Relaxed surfaces of CuSc15O24 (R-3)

Miller indices refer to the conventional cell with roughly a = 13.9 Å, c = 8.5 Å. A slab's termination, or an adsorbate's site, needn't be the most stable one. Unless it was free, the lattice is the bulk crystal's, which may come from another functional.

A (40-41) slab (4 Cu, 96 O and 60 Sc atoms, net moment 4 μB), relaxed in r2SCAN:
160
Lattice="13.847 0 0 6.9235 12.0249 0 0 0 25.4102" pbc="T T F"
O 3.475 4.101 7.485
O 5.113 7.043 7.483
O 15.616 7.004 7.514
O 14.02 3.907 7.771
O 6.987 4.246 7.774
O 8.842 0.91 7.914
O 12.366 1.163 7.945
O 10.236 3.941 7.915
O 17.13 10.031 7.882
O 8.562 6.804 7.984
O 14.126 10.077 7.991
O 1.404 1.179 8.06
Sc 17.308 6.031 8.216
Sc 8.444 2.923 8.281
Sc 12.191 3.26 8.287
Sc 17.591 11.938 8.281
Sc 5.171 3.422 8.369
Sc 14.207 5.868 8.424
Sc 18.738 8.83 8.383
Cu 13.839 0.044 8.462
Sc 1.934 3.162 8.52
Sc 10.294 5.934 8.541
Sc 6.681 6.166 8.511
Sc 13.997 12.012 8.531
Sc 15.591 8.763 8.571
Sc 3.079 0.186 8.797
O 10.735 8.118 8.819
Sc 8.647 8.678 8.768
Sc 12.471 9.233 8.827
O 8.404 10.775 8.815
O 11.873 11.285 8.834
O 19.398 10.89 8.999
O 6.583 1.964 9.059
O 12.242 5.359 9.055
O 3.744 2.079 9.203
O 6.68 8.274 9.258
O 13.804 7.718 9.354
O 5.03 5.087 9.461
O 15.739 5.139 9.465
O 17.361 7.876 9.485
O 10.352 0.166 10.269
O 12.034 2.908 10.275
O 8.796 3.04 10.288
O 14.096 11.811 10.538
O 10.067 5.954 10.553
O 15.418 2.783 10.69
O 7.251 6.01 10.691
O 15.375 9.295 10.749
O 13.982 0.335 10.807
O 8.856 8.807 10.767
O 12.264 9.317 10.838
O 10.091 11.979 10.795
Sc 7.155 1.89 11.089
Sc 11.899 4.916 11.07
Sc 10.709 7.901 11.083
Sc 8.346 10.871 11.125
Sc 12.099 11.375 11.098
Sc 19.105 11.375 11.094
Sc 10.387 2.043 11.293
Sc 3.412 2.069 11.287
Sc 6.902 7.973 11.3
Cu 13.895 8.056 11.31
Sc 13.63 2.195 11.496
Sc 8.613 4.743 11.533
Sc 15.593 4.756 11.468
Sc 5.458 5.184 11.481
Sc 17.015 8.168 11.485
Sc 15.852 11.153 11.5
O 3.726 4.067 11.774
O 12.332 6.807 11.849
O 15.414 6.828 11.763
O 5.016 7.205 11.792
O 5.323 1.299 11.874
O 6.592 9.969 11.878
O 13.601 4.298 12.024
O 17.644 10.149 12.017
O 6.853 3.682 12.083
O 8.753 1.14 12.288
O 11.917 1.093 12.306
O 10.453 3.906 12.311
O 10.317 8.168 13.099
O 12.018 10.934 13.122
O 8.853 10.982 13.104
O 13.918 8.392 13.327
O 3.127 1.926 13.393
O 7.169 7.777 13.386
O 14.179 2.106 13.532
O 15.447 10.776 13.536
O 15.754 4.87 13.618
O 5.356 5.247 13.647
O 8.439 5.267 13.561
O 17.044 8.008 13.636
Sc 4.918 0.922 13.91
Sc 3.755 3.906 13.926
Sc 15.312 6.891 13.929
Sc 5.177 7.319 13.942
Sc 12.157 7.331 13.878
Sc 7.14 9.88 13.914
Cu 6.876 4.019 14.101
Sc 13.869 4.101 14.11
Sc 10.384 10.031 14.117
Sc 17.358 10.005 14.123
Sc 1.665 0.699 14.316
Sc 8.672 0.699 14.312
Sc 12.424 1.203 14.285
Sc 10.062 4.174 14.327
Sc 8.871 7.159 14.34
Sc 13.616 10.184 14.321
O 10.679 0.095 14.616
O 8.507 2.757 14.573
O 11.915 3.267 14.643
O 6.789 11.74 14.603
O 5.396 2.779 14.661
O 13.52 6.064 14.719
O 5.352 9.292 14.72
O 6.674 0.264 14.872
O 10.704 6.12 14.857
O 11.975 9.034 15.122
O 8.737 9.167 15.135
O 10.419 11.909 15.142
O 3.41 4.199 15.925
O 5.032 6.935 15.945
O 15.741 6.988 15.949
O 6.966 4.356 16.056
O 14.09 3.8 16.152
O 17.027 9.996 16.207
O 1.373 1.184 16.411
O 8.528 6.715 16.355
O 14.187 10.11 16.351
O 8.897 0.789 16.576
O 12.367 1.3 16.596
Sc 8.299 2.841 16.584
Sc 12.124 3.396 16.642
O 10.035 3.956 16.592
Sc 17.692 11.889 16.614
Sc 5.18 3.312 16.84
Cu 0.008 0.005 16.948
Sc 6.773 0.063 16.879
Sc 14.089 5.908 16.899
Sc 10.477 6.141 16.87
Sc 18.836 8.912 16.89
Sc 2.032 3.244 17.027
Sc 6.564 6.206 16.987
Sc 15.599 8.652 17.041
Sc 3.179 0.136 17.129
Sc 8.579 8.814 17.124
Sc 12.326 9.151 17.129
Sc 17.31 6.043 17.195
O 6.644 1.998 17.419
O 12.209 5.27 17.426
O 19.366 10.895 17.35
O 3.641 2.043 17.528
O 10.534 8.133 17.495
O 8.404 10.911 17.466
O 11.929 11.165 17.496
O 13.784 7.828 17.636
O 6.75 8.167 17.639
O 15.657 5.031 17.927
O 5.154 5.07 17.896
O 17.295 7.974 17.925

A (0001) slab (4 Cu, 96 O and 60 Sc atoms, net moment 8 μB), relaxed in r2SCAN:
160
Lattice="13.847 0 0 6.9235 11.9918 0 0 0 25.388" pbc="T T F"
O 13.868 1.832 7.505
O 8.499 11.058 7.505
O 19.174 11.094 7.505
O 3.54 1.769 7.808
O 10.545 2.182 7.808
O 6.685 8.041 7.808
O 6.74 2.052 7.877
O 8.7 4.811 7.877
O 11.967 4.788 7.948
O 5.331 5.129 7.877
O 17.564 7.969 7.948
O 12.011 11.226 7.948
Sc 8.649 2.765 8.272
Sc 4.994 3.119 8.272
Sc 7.128 6.108 8.272
Cu 0 0 8.378
Sc 10.787 0.213 8.366
Sc 1.715 2.544 8.366
Sc 8.269 9.235 8.366
Sc 6.821 0.085 8.519
Sc 12.382 2.846 8.496
Sc 10.363 5.864 8.519
Sc 3.587 6.042 8.519
Sc 19.038 9.3 8.496
Sc 10.121 11.838 8.496
Sc 13.525 5.812 8.759
O 15.359 6.738 8.803
O 12.003 7.313 8.803
Sc 15.898 8.807 8.759
Sc 12.118 9.365 8.759
O 14.179 9.932 8.803
O 8.775 0.695 9.062
O 3.137 4.045 9.062
O 8.858 7.252 9.062
O 14.188 3.898 9.224
O 10.129 9.748 9.224
O 17.224 10.338 9.224
O 1.538 0.894 9.472
O 12.304 0.885 9.472
O 6.928 10.213 9.472
O 5.408 3.05 10.281
O 8.502 3.159 10.281
O 6.861 5.783 10.281
O 6.586 0.085 10.539
O 10.481 5.661 10.539
O 3.704 6.246 10.539
O 3.785 0.002 10.689
O 11.953 3.277 10.689
O 5.033 8.713 10.689
O 13.556 6.043 10.781
O 15.683 8.719 10.781
O 12.302 9.222 10.781
Sc 8.393 1.151 11.055
Sc 3.724 4.147 11.055
Sc 8.653 6.693 11.055
Sc 15.545 6.674 11.1
Sc 11.854 7.185 11.1
Sc 14.142 10.125 11.1
Cu 6.923 3.997 11.28
Sc 13.822 3.951 11.273
Sc 10.358 10.038 11.273
Sc 17.361 9.995 11.273
Sc 1.98 0.822 11.462
Sc 5.161 1.314 11.48
Sc 12.146 1.304 11.462
Sc 10.128 3.812 11.48
Sc 5.481 6.865 11.48
Sc 6.645 9.866 11.462
O 14.114 1.968 11.771
O 8.494 10.776 11.771
O 18.932 11.239 11.771
O 15.731 4.74 11.889
O 10.086 7.99 11.889
O 15.723 11.254 11.889
O 10.126 1.76 12.003
O 3.385 2.342 12.003
O 7.259 7.889 12.003
O 6.973 2.21 12.273
O 5.351 4.849 12.273
O 8.447 4.934 12.273
O 12.323 7.058 13.115
O 15.42 7.143 13.115
O 13.798 9.782 13.115
O 13.511 4.103 13.385
O 17.385 9.65 13.385
O 10.644 10.231 13.385
O 5.047 0.738 13.499
O 10.684 4.002 13.499
O 5.039 7.252 13.499
O 1.838 0.753 13.617
O 12.276 1.216 13.617
O 6.656 10.024 13.617
Sc 14.125 2.125 13.926
Sc 15.289 5.127 13.908
Sc 10.642 8.18 13.908
Sc 8.625 10.688 13.926
Sc 15.61 10.677 13.908
Sc 18.791 11.17 13.926
Sc 3.409 1.997 14.115
Sc 10.413 1.954 14.115
Sc 6.949 8.041 14.115
Cu 13.847 7.995 14.108
Sc 6.629 1.867 14.288
Sc 8.916 4.807 14.288
Sc 5.226 5.318 14.288
Sc 12.117 5.299 14.333
Sc 17.047 7.845 14.333
Sc 12.377 10.841 14.333
O 8.469 2.77 14.607
O 5.088 3.273 14.607
O 7.214 5.949 14.607
O 15.737 3.279 14.699
O 8.818 8.715 14.699
O 16.986 11.99 14.699
O 17.067 5.746 14.849
O 10.29 6.33 14.849
O 14.184 11.907 14.849
O 13.91 6.209 15.107
O 12.269 8.833 15.107
O 15.362 8.942 15.107
O 13.842 1.779 15.916
O 8.467 11.107 15.916
O 19.232 11.098 15.916
O 3.546 1.654 16.164
O 10.641 2.244 16.164
O 6.583 8.093 16.164
O 11.912 4.74 16.326
O 17.633 7.947 16.326
O 11.995 11.297 16.326
O 6.592 2.06 16.585
Sc 8.653 2.627 16.629
Sc 4.872 3.185 16.629
O 8.767 4.679 16.585
O 5.412 5.253 16.585
Sc 7.246 6.18 16.629
Sc 10.65 0.154 16.893
Sc 1.732 2.692 16.893
Sc 17.183 5.95 16.869
Sc 10.408 6.128 16.869
Sc 8.389 9.146 16.893
Sc 13.95 11.906 16.869
Cu 0 0 17.01
Sc 12.501 2.757 17.022
Sc 19.056 9.448 17.022
Sc 9.984 11.779 17.022
Sc 13.642 5.884 17.116
Sc 15.777 8.872 17.116
Sc 12.122 9.227 17.116
O 8.76 0.766 17.44
O 3.207 4.023 17.44
O 8.804 7.203 17.44
O 15.439 6.863 17.512
O 12.071 7.181 17.512
O 14.031 9.94 17.512
O 14.085 3.951 17.58
O 10.226 9.81 17.58
O 17.23 10.223 17.58
O 1.597 0.898 17.883
O 12.271 0.934 17.883
O 6.903 10.16 17.883
